Relaxed structures: P-3m1 CaCd2P2(0001) on R-3m Ca2AsI(0001)

2 cells of CaCd2P2(0001) on 2 of Ca2AsI(0001), with [11-20] along [11-20]; the film is strained by +2.2% and +2.2% in the plane and −1.4% along its normal. The learned potential PET-MAD placed the film on the substrate, for up to three pairs of terminations. DFT then relaxed up to 6 Å on each side of the interface, with the rest of the substrate held and the rest of the film rigid, and the same atoms of each slab alone.

The interface (6 As, 20 Ca, 16 Cd, 6 I and 16 P atoms), relaxed in r2SCAN+rVV10:
64
Lattice="-2.186 3.7862 0 -6.5579 -3.7862 0 0 0 64" pbc="T T F"
I -2.314 1.185 6.962
Ca -2.337 3.697 8.975
Ca -4.257 0.061 9.167
As -6.56 -1.265 10.395
As -4.376 2.517 10.654
Ca -6.616 1.226 11.92
Ca -2.135 1.288 12.002
I -4.372 0 14.211
I 0 0 14.211
Ca -6.558 -1.262 16.47
Ca -2.186 -1.262 16.47
As -4.372 -2.524 17.913
As -2.186 1.262 17.913
Ca -4.372 0 19.356
Ca 0 0 19.356
I -6.558 -1.262 21.615
I -2.186 -1.262 21.615
Ca -2.226 1.241 23.828
Ca -4.33 -2.498 23.891
As -6.549 -3.779 25.186
As -4.378 -0.002 25.403
Ca -6.654 -1.316 26.654
Ca -2.068 -1.192 26.801
I -2.095 1.317 28.785
Cd -1.55 1.621 31.843
Cd -5.888 1.641 31.88
P -5.898 -0.889 32.317
P -3.721 2.892 32.471
Ca -8.103 0.361 34.131
Ca -3.71 0.374 34.154
P -5.914 1.625 35.796
P -1.533 1.63 35.797
Cd -5.906 -0.894 36.621
Cd -3.72 2.892 36.621
Cd -5.904 1.63 38.544
Cd -1.532 1.63 38.544
P -5.905 -0.895 39.379
P -3.719 2.891 39.379
Ca -8.09 0.368 41.039
Ca -3.719 0.368 41.039
P -5.904 1.632 42.702
P -1.532 1.632 42.702
Cd -5.906 -0.894 43.534
Cd -3.72 2.892 43.534
Cd -5.904 1.63 45.457
Cd -1.532 1.63 45.457
P -5.905 -0.895 46.292
P -3.719 2.891 46.292
Ca -8.09 0.368 47.952
Ca -3.719 0.368 47.952
P -5.904 1.632 49.615
P -1.532 1.632 49.615
Cd -5.906 -0.894 50.447
Cd -3.72 2.892 50.447
Cd -5.904 1.63 52.37
Cd -1.532 1.63 52.37
P -5.905 -0.894 53.185
P -3.719 2.892 53.185
Ca -8.089 0.369 54.818
Ca -3.718 0.369 54.818
P -5.908 1.63 56.588
P -1.536 1.63 56.588
Cd -5.908 -0.896 57.073
Cd -3.722 2.89 57.073

The strained slab of P-3m1 CaCd2P2(0001) alone (8 Ca, 16 Cd and 16 P atoms), relaxed in r2SCAN+rVV10:
40
Lattice="-2.186 3.7862 0 -6.5579 -3.7862 0 0 0 38.4" pbc="T T F"
Cd -5.909 1.626 6.623
Cd -1.537 1.626 6.623
P -5.91 -0.899 7.111
P -3.724 2.887 7.111
Ca -8.093 0.362 8.878
Ca -3.721 0.362 8.878
P -5.907 1.623 10.512
P -1.534 1.623 10.512
Cd -5.907 -0.902 11.325
Cd -3.721 2.885 11.325
Cd -5.905 1.623 13.248
Cd -1.533 1.623 13.248
P -5.907 -0.902 14.082
P -3.72 2.884 14.082
Ca -8.091 0.36 15.743
Ca -3.72 0.36 15.743
P -5.905 1.624 17.405
P -1.533 1.624 17.405
Cd -5.907 -0.902 18.238
Cd -3.721 2.885 18.238
Cd -5.905 1.623 20.161
Cd -1.533 1.623 20.161
P -5.907 -0.902 20.996
P -3.72 2.884 20.996
Ca -8.091 0.36 22.656
Ca -3.72 0.36 22.656
P -5.905 1.624 24.319
P -1.533 1.624 24.319
Cd -5.907 -0.902 25.151
Cd -3.721 2.885 25.151
Cd -5.905 1.623 27.074
Cd -1.533 1.623 27.074
P -5.906 -0.901 27.889
P -3.72 2.885 27.889
Ca -8.091 0.362 29.522
Ca -3.719 0.362 29.522
P -5.909 1.622 31.292
P -1.537 1.622 31.292
Cd -5.909 -0.903 31.777
Cd -3.723 2.883 31.777
